Relaxed structures from a DFT study of interstitial H near the interface of HfO2/SiO2 on Si0.5Ge0.5(001) strained to Si

They can include metastable forms and reference structures, such as a clean host or a free molecule. Learned potentials proposed many of the starting structures, and made any amorphous part.

A periodic cell (Ge40H5Hf33O130Si82, charge -1), relaxed in r2SCAN:
290
Lattice="10.8885 0 0 0 10.8885 0 1.0953 -0.3708 38.3968" pbc="T T T"
O 2.897 2.738 0.036
O 8.367 8.114 0.079
Si 9.508 9.271 0.137
Si 4.079 3.86 0.169
Si 2.022 7.057 0.235
Si 1.638 1.737 0.29
Si 4.098 9.437 0.251
Si 7.531 1.808 0.43
Si 7.257 6.965 0.363
Si 9.174 3.618 0.453
Si 0.263 8.117 1.444
Si 2.89 0.092 1.516
Si 8.534 0.048 1.578
Si 5.704 2.759 1.559
Si 3.079 5.495 1.583
Ge 5.663 8.23 1.564
Ge 0.128 2.801 1.705
Si 8.364 5.411 1.699
Si 4.321 1.382 2.929
Si 9.829 6.794 2.95
Ge 1.606 9.512 2.909
Ge 1.62 4.2 3.001
Ge 7.086 9.606 2.968
Ge 9.81 1.316 3.132
Ge 6.995 4.087 3.092
Ge 4.376 6.836 3.051
Si 2.992 2.75 4.33
Si 8.463 8.176 4.319
Si 5.658 0.032 4.372
Si 0.244 5.501 4.431
Si 2.993 8.225 4.387
Si 8.429 2.736 4.454
Ge 5.705 5.489 4.524
Ge 0.329 10.844 4.476
Ge 1.696 1.414 5.832
Ge 7.055 1.356 5.803
Ge 4.271 4.089 5.832
Si 9.806 4.105 5.821
Ge 1.648 6.847 5.797
Ge 9.757 9.503 5.822
Si 4.354 9.555 5.805
Ge 7.149 6.88 5.852
Si 3.043 0.031 7.226
Si 8.443 0.024 7.213
Si 0.264 2.745 7.221
Ge 5.704 2.746 7.23
Si 2.989 5.503 7.231
Si 8.487 5.464 7.232
Si 5.709 8.207 7.225
Ge 0.271 8.172 7.254
Si 9.793 1.376 8.598
Ge 1.655 4.116 8.623
Ge 7.105 4.12 8.642
Si 4.376 6.815 8.612
Ge 7.122 9.54 8.635
Ge 1.665 9.571 8.638
Ge 4.359 1.39 8.682
Ge 9.791 6.816 8.698
Si 11.107 0.009 9.998
Si 8.46 2.713 10.018
Si 5.711 5.465 10.034
Si 3.055 8.181 9.998
Ge 5.793 0.046 10.079
Si 3.051 2.821 10.061
Ge 0.292 5.447 10.106
Si 8.459 8.206 10.105
Ge 1.635 1.388 11.3
Ge 4.42 9.516 11.427
Si 4.442 4.127 11.504
Ge 9.741 4.072 11.476
Ge 7.088 6.786 11.468
Ge 1.707 6.867 11.455
Si 9.796 9.585 11.492
Ge 7.158 1.413 11.553
Si 3.046 0.084 12.655
Ge 11.152 2.657 12.803
Si 3.107 5.529 12.846
Si 11.179 8.224 12.819
Si 8.412 5.43 12.919
Ge 5.789 8.193 12.948
Si 8.466 0.001 12.993
Si 5.781 2.77 12.965
Ge 1.719 4.085 14.065
Ge 1.745 9.628 14.063
Si 4.374 1.296 14.157
Si 9.823 6.855 14.166
Ge 9.836 1.343 14.398
Ge 4.331 6.893 14.405
Ge 7.136 4.068 14.509
Ge 7.159 9.54 14.522
Si 11.095 5.318 15.341
Si 2.82 2.502 15.408
Si 0.682 0.224 15.534
Si 3.379 8.794 15.564
Si 5.17 10.443 15.553
Si 5.971 5.8 15.69
Si 8.941 3.015 15.827
Si 8.412 7.849 15.8
O 1.716 1.423 15.952
O 10.026 4.232 15.973
O 7.189 6.814 16.087
H 1.002 6.024 16.366
O 3.413 3.228 16.73
H 5.399 0.066 16.934
O 11.319 10.281 16.916
O 2.594 8.679 17.024
O 5.249 5.509 17.122
O 8.797 2.359 17.316
O 9.12 8.055 17.27
Si 1.422 9.426 17.893
O 6.842 3.668 18
H 10.72 3.439 18.348
Si 3.008 3.467 18.286
O 10.409 5.96 18.264
O 1.919 4.654 18.432
Si 5.665 4.654 18.421
Si 9.999 7.498 18.536
Si 8.005 2.768 18.713
O 11.363 8.363 18.65
O 2.567 2.075 18.931
Si 11.23 4.683 18.886
O 4.366 3.925 19.011
O 2.155 10.373 18.968
O 7.206 1.46 19.27
O 6.239 5.559 19.623
Si 2.079 0.849 19.846
O 8.828 3.475 19.887
O 9.159 7.583 19.94
O 11.412 1.185 20.167
O 6.586 10.012 20.327
O 11.129 4.837 20.488
O 9.045 0.262 20.646
Si 7.428 0.509 20.557
O 2.937 0.671 21.19
Si 6.264 5.25 21.2
Si 10.311 0.993 21.31
Si 9.259 7.878 21.543
O 5.186 4.146 21.707
Hf 9.698 4.362 21.699
Hf 5.91 8.788 21.698
O 7.698 4.887 21.838
O 6.005 6.688 21.87
O 10.284 8.992 21.904
O 7.045 1.155 21.982
O 3.183 5.787 21.965
O 9.976 2.382 22.158
O 4.004 8.317 22.169
O 7.818 8.332 22.24
O 9.5 6.508 22.444
O 2.783 3.164 22.481
Si 3.812 4.393 22.507
O 1.447 7.695 22.481
O 10.95 0.28 22.622
Si 2.929 7.218 22.67
O 5.311 10.304 22.922
Hf 3.117 1.042 23.12
O 11.107 4.604 23.362
Hf 11.509 9.274 23.441
Hf 7.534 6.474 23.505
O 2.514 9.983 23.61
Hf 6.515 0.858 23.879
O 4.851 1.993 23.918
O 1.534 1.793 24.02
Hf 10.361 1.595 24.207
O 3.757 4.634 24.156
O 6.335 4.964 24.158
O 8.329 1.983 24.318
O 3.272 7.239 24.344
O 5.818 7.614 24.302
Hf 1.753 3.824 24.422
O 8.737 4.855 24.384
Hf 4.377 9.19 24.455
Hf 10.348 6.034 24.846
O 10.574 -0.223 25.036
O 8.617 7.42 24.977
O 11.361 7.887 24.964
O 6.18 10.139 25.21
Hf 7.434 3.617 25.329
Hf 4.976 5.961 25.29
O 3.686 0.332 25.385
O 10.951 3.038 25.578
O 1.298 5.51 25.607
O 6.512 1.663 25.886
Hf 4.478 2.227 26.052
O 2.644 3.018 26.184
O 5.513 4.028 26.304
Hf 2.046 7.316 26.281
O 3.643 8.754 26.342
O 6.623 6.296 26.637
O 3.651 6.025 26.797
O 9.776 6.05 26.808
O 8.562 9.762 26.787
Hf 8.273 7.562 26.972
Hf 6.798 -0.233 27.061
Hf 10.476 10.421 27.074
O 1.42 0.769 27.18
O 7.933 3.761 27.234
O 1.238 9.132 27.174
Hf 2.987 10.472 27.216
O 9.885 1.445 27.386
Hf 0.898 2.707 27.443
O 4.618 0.926 27.693
O 6.435 8.851 27.867
Hf 6.459 4.926 28.203
O 1.802 6.853 28.34
O 9.939 7.974 28.272
O 7.224 1.141 28.516
O 10.356 3.933 28.481
O 2.206 3.793 28.616
Hf 8.834 2.521 28.686
O 4.852 3.69 28.828
Hf 3.317 5.489 28.779
O 8.018 6.165 28.808
Hf 9.955 5.899 28.953
O 5.165 6.415 29.142
O 2.748 9.685 29.172
O 10.585 10.34 29.189
Hf 11.673 8.53 29.268
Hf 5.558 1.883 29.526
O 0.903 1.882 29.687
O 7.257 3.48 29.733
Hf 5.744 8.344 29.69
O 5.364 10.487 29.988
O 3.694 1.501 30.242
O 10.99 6.973 30.411
Hf 2.346 2.99 30.499
O 9.243 1.876 30.583
O 2.844 5.148 30.681
O 7.356 8.21 30.689
Hf 3.553 10.35 30.832
Hf 10.871 0.503 30.889
O 9.521 4.631 31.072
O 4.385 8.47 31.211
O 0.924 9.37 31.192
O 5.844 2.486 31.573
Hf 7.915 3.25 31.7
O 1.921 0.853 31.946
O 1.062 3.685 31.982
Si 10.573 4.492 32.273
Si 7.695 8.426 32.252
O 3.518 3.419 32.368
O 7.076 4.933 32.421
Hf 11.147 7.873 32.43
O 9.157 7.876 32.534
O 9.873 0.094 32.597
O 2.384 7.225 32.582
O 7.444 9.974 32.632
Si 4.824 2.615 32.839
Hf 2.501 5.197 32.762
O 11.227 5.82 32.916
O 7.817 1.73 32.972
O 3.218 9.851 33.03
O 6.5 7.606 33.089
Si 8.403 0.261 33.24
O 4.234 1.153 33.247
Si 2.736 0.483 33.321
O 4.731 5.957 33.276
Hf 4.055 7.962 33.262
O 9.797 3.579 33.408
Si 6.38 5.953 33.425
O 5.438 3.329 34.179
O 11.208 8.703 34.248
O 1.933 0.778 34.661
O 2.436 5.208 34.737
O 7.197 5.859 34.845
O 8.272 0.071 34.871
Si 10.009 3.439 35.056
O 3.425 7.631 35.139
O 11.53 2.883 35.432
O 8.817 2.514 35.606
O 9.661 4.919 35.599
O 9.278 7.474 35.591
O 3.505 2.551 35.688
Si 5.133 2.805 35.704
Si 10.782 8.137 35.685
Si 1.979 1.954 35.782
Si 8.509 6.062 35.794
Si 2.461 6.46 35.754
Si 7.831 1.248 35.882
O 6.218 1.579 35.85
O 11.844 6.98 36.077
O 10.852 9.221 36.938
O 5.482 3.801 36.96
O 1.913 1.252 37.249
O 2.914 5.9 37.223
O 7.921 5.971 37.313
O 8.169 0.784 37.39
H 5.809 9.618 37.413
H 10.758 3.68 37.528
O 4.082 7.942 38.22

A periodic cell (Ge40H5Hf33O130Si82, charge -1), relaxed in r2SCAN:
290
Lattice="10.8885 0 0 0 10.8885 0 1.0953 -0.3708 38.3968" pbc="T T T"
O 8.309 8.11 0.036
Si 9.461 9.255 0.146
Si 4.034 3.843 0.169
Si 1.97 7.036 0.249
Si 4.034 9.418 0.239
Si 1.595 1.724 0.275
Si 7.211 6.954 0.35
Si 7.483 1.79 0.435
Si 9.115 3.598 0.443
Si 0.201 8.089 1.443
Si 2.829 0.075 1.502
Si 5.643 2.731 1.548
Ge 5.601 8.207 1.541
Si 8.474 0.025 1.578
Si 3.024 5.47 1.584
Ge 0.072 2.779 1.681
Si 8.306 5.396 1.682
Si 4.25 1.364 2.918
Si 9.758 6.774 2.943
Ge 1.537 9.497 2.893
Ge 1.55 4.178 2.99
Ge 4.316 6.821 3.041
Ge 7.015 9.584 2.955
Ge 9.75 1.3 3.118
Ge 6.926 4.074 3.069
Si 2.915 2.726 4.318
Si 8.385 8.153 4.308
Si 5.58 0.01 4.355
Si 8.354 2.72 4.425
Si 0.167 5.477 4.418
Si 2.919 8.207 4.366
Ge 5.633 5.466 4.509
Ge 0.255 10.818 4.462
Ge 6.975 1.345 5.771
Ge 1.616 1.386 5.815
Ge 4.188 4.072 5.814
Si 9.717 4.082 5.799
Ge 1.566 6.833 5.772
Ge 7.067 6.859 5.837
Si 4.269 9.537 5.786
Ge 9.672 9.485 5.806
Si 2.954 0.002 7.214
Si 8.348 0.012 7.184
Ge 5.614 2.72 7.204
Si 11.054 2.711 7.188
Si 8.396 5.437 7.214
Si 2.895 5.486 7.207
Si 5.615 8.186 7.199
Ge 11.074 8.15 7.234
Si 9.695 1.352 8.578
Ge 1.545 4.088 8.572
Ge 6.997 4.101 8.619
Si 4.268 6.81 8.588
Ge 1.567 9.549 8.63
Ge 7.012 9.539 8.595
Ge 4.269 1.367 8.659
Ge 9.697 6.794 8.669
Si 10.999 -0.017 9.985
Si 8.348 2.687 9.988
Si 2.929 2.794 10.004
Si 5.589 5.45 9.998
Si 2.951 8.158 10
Si 8.36 8.21 10.04
Ge 5.672 0.007 10.071
Ge 11.087 5.415 10.065
Ge 1.56 1.344 11.266
Si 4.288 4.108 11.446
Ge 9.633 4.052 11.429
Ge 1.595 6.823 11.436
Ge 6.967 6.818 11.377
Ge 7.061 1.371 11.524
Ge 4.276 9.519 11.454
Si 9.706 9.522 11.467
Si 2.846 0.018 12.723
Ge 11.053 2.62 12.735
Si 2.98 5.497 12.847
Si 8.304 5.489 12.796
Si 11.128 8.213 12.813
Si 5.611 2.739 12.856
Ge 5.663 8.16 12.92
Si 8.372 -0.061 12.959
Si 4.231 1.313 14.129
Ge 1.542 4.065 14.052
Si 9.699 6.853 14.124
Ge 1.341 9.812 14.172
Ge 9.742 1.321 14.315
Ge 6.897 4.195 14.251
Ge 4.145 6.941 14.405
Ge 7.012 9.528 14.491
Si 10.859 5.243 15.331
Si 2.672 2.506 15.395
Si 8.61 3.06 15.434
Si 3.126 8.881 15.466
Si 5.005 10.439 15.498
Si 5.81 5.82 15.646
Si 8.266 7.836 15.756
O 9.744 4.162 15.938
O 1.704 1.344 16.01
O 7.058 6.783 16.084
Si 11.084 0.749 16.213
H 0.709 5.889 16.44
O 3.144 3.334 16.73
O 7.995 2.348 16.78
H 5.252 0.026 16.893
O 2.509 8.679 17.019
O 11.185 10.226 17.038
O 5.175 5.379 17.082
O 8.973 8.052 17.248
H 10.498 1.631 17.256
Si 1.321 9.336 17.911
Si 7.84 2.729 18.332
Si 2.617 3.378 18.257
O 10.035 5.884 18.34
O 1.081 3.955 18.357
O 6.442 3.533 18.458
Si 5.3 4.669 18.507
Si 9.829 7.481 18.507
O 11.284 8.185 18.594
O 9.232 3.446 18.813
O 2.709 1.895 18.887
Si 10.518 4.457 18.942
O 3.799 4.242 18.992
O 2.017 10.224 19.088
O 7.538 1.426 19.225
O 5.903 5.648 19.661
Si 2.113 0.758 19.85
O 9.036 7.741 19.946
O 0.612 1.283 20.226
O 6.715 10.055 20.302
O 10.761 4.684 20.524
Si 7.579 0.536 20.552
O 9.168 0.245 20.795
Si 6.408 5.197 21.134
O 2.985 0.61 21.205
Si 10.434 1.032 21.382
O 7.86 4.546 21.391
Si 9.235 7.987 21.536
Hf 6.043 8.788 21.621
O 5.323 4.148 21.776
O 7.098 1.223 21.933
O 6.413 6.656 21.87
O 10.401 8.948 21.921
O 3.296 5.76 21.996
Hf 9.753 4.464 22.129
O 10.067 2.412 22.235
O 4.191 8.234 22.232
O 9.363 6.576 22.398
O 7.895 8.563 22.374
O 2.875 3.153 22.506
Si 3.926 4.365 22.523
O 1.59 7.695 22.48
O 11.096 0.281 22.664
Si 3.054 7.184 22.702
O 5.451 10.265 22.889
Hf 3.175 1.039 23.11
Hf 0.732 9.235 23.447
O 11.323 4.814 23.465
O 2.626 9.958 23.613
Hf 7.623 6.631 23.657
Hf 6.617 0.857 23.827
O 4.936 1.955 23.895
O 1.622 1.817 24.068
O 3.879 4.598 24.183
O 6.507 5.004 24.152
Hf 10.47 1.542 24.276
O 8.441 1.982 24.32
O 8.894 4.867 24.28
O 3.384 7.203 24.378
O 5.922 7.612 24.385
Hf 4.486 9.19 24.438
Hf 1.879 3.831 24.493
O 11.5 7.83 24.986
Hf 10.467 6.033 25.051
O 8.771 7.456 25.112
O 10.669 10.603 25.057
O 6.259 10.157 25.203
Hf 7.541 3.606 25.337
Hf 5.078 5.923 25.313
O 3.752 0.34 25.383
O 11.03 3.076 25.583
O 1.416 5.482 25.788
O 6.615 1.675 25.857
Hf 4.578 2.199 26.034
O 2.752 3.011 26.222
O 5.626 4.011 26.266
Hf 2.195 7.319 26.331
O 3.753 8.776 26.347
O 6.739 6.272 26.654
O 3.796 6.025 26.835
O 8.641 9.768 26.844
O 9.827 5.996 26.93
Hf 6.859 -0.239 27.065
Hf 8.337 7.585 27.103
Hf 10.561 10.419 27.109
O 1.492 0.775 27.171
O 8.034 3.756 27.231
O 1.319 9.12 27.192
Hf 3.06 10.475 27.222
O 9.96 1.45 27.356
Hf 0.976 2.715 27.475
O 4.728 0.897 27.673
O 6.525 8.827 27.875
Hf 6.547 4.914 28.218
O 10.011 7.946 28.342
O 1.981 6.904 28.393
O 7.3 1.135 28.507
O 10.427 3.912 28.523
O 2.275 3.793 28.64
Hf 8.914 2.493 28.699
O 4.939 3.676 28.79
Hf 3.417 5.472 28.817
O 8.063 6.169 28.874
Hf 9.994 5.853 29.071
O 5.261 6.393 29.17
O 2.81 9.721 29.189
O 10.657 10.333 29.196
Hf 0.871 8.51 29.3
Hf 5.633 1.879 29.526
O 0.96 1.867 29.669
O 7.335 3.465 29.727
Hf 5.798 8.334 29.705
O 5.447 10.492 29.987
O 3.762 1.508 30.214
O 11.104 6.935 30.435
Hf 2.392 2.971 30.519
O 9.314 1.877 30.593
O 2.938 5.114 30.702
O 7.414 8.204 30.684
Hf 3.641 10.365 30.843
Hf 10.935 0.488 30.905
O 9.572 4.663 31.056
O 4.438 8.472 31.207
O 0.953 9.359 31.209
O 5.883 2.505 31.561
Hf 7.963 3.241 31.717
O 1.98 0.853 31.92
O 1.089 3.686 31.971
Si 10.609 4.499 32.276
Si 7.743 8.399 32.254
O 3.534 3.379 32.389
O 7.107 4.925 32.394
O 9.204 7.836 32.515
Hf 11.197 7.867 32.468
O 9.914 0.089 32.595
O 2.425 7.211 32.579
O 7.496 9.946 32.627
Si 4.864 2.6 32.838
Hf 2.545 5.182 32.781
O 7.837 1.698 32.941
O 11.266 5.81 32.941
O 3.244 9.835 33.018
O 6.533 7.586 33.071
Si 8.44 0.24 33.24
O 4.292 1.113 33.199
Si 2.779 0.472 33.311
O 4.756 5.941 33.257
Hf 4.087 7.949 33.28
O 9.789 3.576 33.37
Si 6.406 5.933 33.411
O 5.466 3.317 34.173
O 11.217 8.718 34.257
O 1.95 0.771 34.625
O 2.473 5.193 34.739
O 7.212 5.835 34.824
O 8.289 0.06 34.861
Si 10.007 3.425 35.038
O 3.447 7.607 35.133
O 11.532 2.87 35.376
O 3.509 2.533 35.638
O 8.805 2.504 35.56
O 9.671 4.91 35.563
O 9.284 7.46 35.56
Si 5.136 2.791 35.703
Si 10.781 8.132 35.693
O 6.216 1.557 35.822
Si 1.98 1.945 35.759
Si 8.518 6.048 35.786
Si 2.472 6.444 35.765
Si 7.83 1.234 35.875
O 11.85 6.969 36.035
O 10.842 9.203 36.941
O 5.469 3.783 36.954
O 1.89 1.241 37.212
O 2.891 5.873 37.225
O 7.911 5.949 37.286
O 8.164 0.774 37.372
H 5.733 9.597 37.391
H 10.675 3.632 37.498
O 4.011 7.928 38.205
O 3.941 2.361 38.386

A periodic cell (Ge40H5Hf33O130Si82, charge +1), relaxed in r2SCAN:
290
Lattice="10.8885 0 0 0 10.8885 0 1.0953 -0.3708 38.3968" pbc="T T T"
O 2.84 2.737 0.003
O 8.305 8.114 0.054
Si 9.456 9.26 0.148
Si 4.029 3.848 0.167
Si 1.964 7.042 0.247
Si 4.028 9.426 0.235
Si 1.588 1.729 0.268
Si 7.207 6.956 0.349
Si 7.479 1.798 0.431
Si 9.11 3.607 0.441
Si 0.195 8.094 1.446
Si 2.822 0.081 1.5
Si 5.638 2.736 1.548
Ge 5.594 8.211 1.536
Si 8.468 0.032 1.575
Si 3.019 5.475 1.582
Ge 0.065 2.783 1.677
Si 8.3 5.399 1.687
Si 4.244 1.369 2.917
Si 9.752 6.778 2.945
Ge 1.532 9.505 2.892
Ge 7.006 9.589 2.948
Ge 1.542 4.183 2.982
Ge 4.309 6.828 3.035
Ge 9.742 1.307 3.113
Ge 6.92 4.077 3.071
Si 2.904 2.733 4.311
Si 8.374 8.158 4.301
Si 5.574 0.011 4.35
Si 8.349 2.722 4.425
Si 0.161 5.476 4.415
Si 2.914 8.211 4.362
Ge 5.624 5.472 4.503
Ge 0.246 10.827 4.458
Ge 6.969 1.345 5.767
Ge 1.603 1.398 5.811
Ge 4.177 4.079 5.806
Si 9.712 4.085 5.798
Ge 1.562 6.833 5.766
Ge 7.056 6.864 5.832
Si 4.263 9.54 5.783
Ge 9.663 9.491 5.797
Si 2.942 0.009 7.198
Si 8.343 0.012 7.181
Ge 5.604 2.725 7.188
Si 11.048 2.72 7.195
Si 8.385 5.439 7.203
Si 2.892 5.492 7.205
Si 5.606 8.186 7.199
Ge 11.063 8.15 7.217
Ge 4.257 1.373 8.639
Si 9.686 1.353 8.578
Ge 1.545 4.102 8.581
Ge 6.985 4.103 8.604
Si 4.266 6.808 8.594
Ge 1.556 9.549 8.605
Ge 7.012 9.531 8.595
Ge 9.688 6.795 8.654
Ge 5.667 0.019 10.042
Si 10.994 -0.03 9.972
Si 8.328 2.692 9.975
Si 2.937 2.802 10.001
Si 5.592 5.445 10.003
Si 2.935 8.17 9.981
Si 8.351 8.189 10.042
Ge 11.071 5.43 10.066
Ge 1.539 1.358 11.24
Ge 9.607 4.062 11.413
Ge 6.97 6.797 11.404
Ge 1.58 6.852 11.431
Ge 4.288 9.515 11.415
Ge 7.025 1.386 11.507
Si 4.293 4.111 11.455
Si 9.679 9.529 11.456
Si 2.915 0.084 12.659
Ge 11.021 2.619 12.696
Si 2.966 5.51 12.82
Si 8.301 5.459 12.841
Si 11.05 8.179 12.823
Si 8.327 -0.06 12.917
Si 5.617 2.745 12.89
Ge 5.655 8.165 12.908
Ge 1.524 4.066 13.987
Ge 1.611 9.604 14.057
Si 4.24 1.311 14.172
Si 9.695 6.808 14.2
Ge 9.732 1.271 14.266
Ge 6.957 4.116 14.339
Ge 4.195 6.876 14.379
Ge 7.016 9.517 14.473
Si 2.602 2.507 15.34
Si 10.892 5.181 15.367
Si 0.536 0.185 15.531
Si 8.691 2.956 15.51
Si 3.267 8.788 15.54
Si 5.051 10.436 15.53
Si 5.827 5.778 15.661
Si 8.237 7.833 15.769
O 1.548 1.409 15.951
O 9.821 4.065 16.002
O 7.042 6.774 16.113
H 0.794 5.756 16.486
O 3.01 3.348 16.709
H 5.292 0.022 16.925
O 8.158 2.182 16.858
O 2.51 8.688 17.031
O 11.216 10.285 16.964
O 5.088 5.445 17.085
O 8.928 8.083 17.259
Si 1.298 9.355 17.888
O 6.412 3.529 18.205
Si 7.781 2.686 18.338
Si 2.721 3.265 18.266
O 10.043 5.906 18.282
Si 5.315 4.678 18.469
Si 9.792 7.519 18.508
O 11.247 8.211 18.543
O 0.972 3.595 18.598
O 2.81 1.789 18.86
O 9.136 3.47 18.867
O 3.816 4.204 18.979
Si 10.334 4.531 19.038
H 0.761 2.768 19.139
O 1.949 10.209 19.108
O 7.385 1.496 19.319
O 5.966 5.569 19.64
Si 2.168 0.709 19.891
O 9.03 7.722 19.948
O 0.692 1.416 20.196
O 6.766 10.036 20.309
O 9.246 0.334 20.623
Si 7.615 0.518 20.577
O 10.71 4.78 20.553
O 3.014 0.566 21.23
Si 6.421 5.197 21.16
Si 10.464 1.087 21.349
O 7.866 4.533 21.407
Si 9.232 7.999 21.547
Hf 6.038 8.813 21.661
O 5.319 4.159 21.773
O 6.429 6.677 21.839
O 10.399 8.976 21.882
O 7.226 1.135 22.005
O 3.288 5.76 21.987
O 10.083 2.45 22.195
Hf 9.729 4.483 22.224
O 4.179 8.237 22.169
O 9.36 6.595 22.401
O 7.905 8.581 22.392
O 2.897 3.139 22.497
Si 3.923 4.372 22.531
O 1.585 7.705 22.46
O 11.11 0.306 22.607
Si 3.052 7.197 22.685
O 5.418 10.301 22.909
Hf 3.212 1.04 23.166
Hf 0.729 9.24 23.434
O 11.338 4.825 23.473
O 2.618 9.957 23.614
Hf 7.625 6.675 23.678
Hf 6.637 0.85 23.887
O 4.971 1.977 23.915
O 1.633 1.818 24.065
O 6.519 5.036 24.136
O 3.876 4.615 24.181
Hf 10.483 1.548 24.281
O 8.462 2.015 24.325
O 8.906 4.883 24.266
O 3.39 7.227 24.358
O 5.918 7.646 24.353
Hf 1.887 3.837 24.518
Hf 4.472 9.211 24.462
O 11.508 7.838 24.972
O 10.665 10.608 25.03
Hf 10.474 6.05 25.077
O 8.781 7.471 25.123
O 6.261 10.16 25.226
Hf 7.54 3.621 25.343
Hf 5.083 5.939 25.308
O 3.757 0.356 25.359
O 11.039 3.079 25.58
O 1.424 5.491 25.797
O 6.638 1.682 25.879
Hf 4.594 2.212 26.067
O 2.765 3.014 26.225
O 5.628 4.024 26.236
Hf 2.201 7.33 26.338
O 3.758 8.79 26.356
O 6.744 6.277 26.636
O 3.803 6.039 26.826
O 8.641 9.78 26.849
O 9.834 6.001 26.94
Hf 6.853 -0.244 27.104
O 1.491 0.781 27.148
Hf 8.337 7.598 27.126
Hf 10.559 10.431 27.112
O 8.037 3.769 27.227
O 1.316 9.125 27.185
Hf 3.051 10.482 27.237
O 9.961 1.461 27.352
Hf 0.975 2.718 27.498
O 4.736 0.878 27.666
O 6.542 8.809 27.884
Hf 6.55 4.923 28.219
O 1.993 6.918 28.392
O 10.007 7.949 28.353
O 7.307 1.138 28.521
O 10.428 3.92 28.525
O 2.283 3.797 28.639
Hf 8.915 2.5 28.708
O 4.951 3.656 28.748
Hf 3.415 5.478 28.819
O 8.058 6.184 28.87
Hf 9.99 5.856 29.093
O 5.265 6.384 29.166
O 2.799 9.741 29.188
O 10.659 10.343 29.184
Hf 0.867 8.517 29.306
Hf 5.642 1.889 29.54
O 0.966 1.869 29.65
O 7.339 3.48 29.726
Hf 5.803 8.325 29.721
O 5.452 10.485 29.974
O 3.77 1.514 30.21
O 11.114 6.936 30.435
Hf 2.393 2.973 30.526
O 9.323 1.891 30.593
O 2.953 5.112 30.699
O 7.417 8.197 30.696
Hf 3.651 10.37 30.843
Hf 10.937 0.494 30.908
O 9.572 4.681 31.053
O 4.433 8.473 31.203
O 0.939 9.366 31.208
O 5.882 2.52 31.56
Hf 7.965 3.254 31.728
O 1.979 0.867 31.911
O 1.086 3.697 31.962
Si 10.609 4.511 32.275
Si 7.744 8.401 32.267
O 3.53 3.381 32.393
O 7.104 4.934 32.399
O 9.205 7.837 32.526
Hf 11.196 7.875 32.48
O 9.913 0.097 32.59
O 2.425 7.218 32.58
O 7.497 9.951 32.627
Si 4.862 2.606 32.84
Hf 2.548 5.19 32.787
O 7.834 1.703 32.936
O 11.267 5.818 32.944
O 3.238 9.842 33.007
O 6.528 7.593 33.08
Si 8.439 0.246 33.239
O 4.294 1.115 33.188
Si 2.777 0.481 33.305
O 4.751 5.947 33.259
Hf 4.084 7.956 33.289
O 9.784 3.586 33.363
Si 6.401 5.94 33.418
O 5.464 3.323 34.173
O 11.216 8.726 34.265
O 1.949 0.78 34.619
O 2.468 5.198 34.742
O 7.207 5.839 34.831
O 8.291 0.067 34.86
Si 10.004 3.433 35.034
O 3.442 7.613 35.138
O 11.528 2.878 35.375
O 3.507 2.538 35.642
O 8.802 2.513 35.56
O 9.67 4.917 35.561
O 9.279 7.467 35.569
Si 5.134 2.795 35.703
Si 10.777 8.138 35.699
O 6.215 1.562 35.824
Si 1.977 1.952 35.754
Si 8.515 6.053 35.787
Si 2.465 6.449 35.767
Si 7.828 1.242 35.871
O 11.846 6.975 36.045
O 10.837 9.209 36.949
O 5.465 3.786 36.957
O 1.885 1.248 37.209
O 2.886 5.877 37.229
O 7.913 5.948 37.29
O 8.16 0.782 37.372
H 5.73 9.606 37.39
H 10.677 3.651 37.501
O 4.001 7.938 38.212
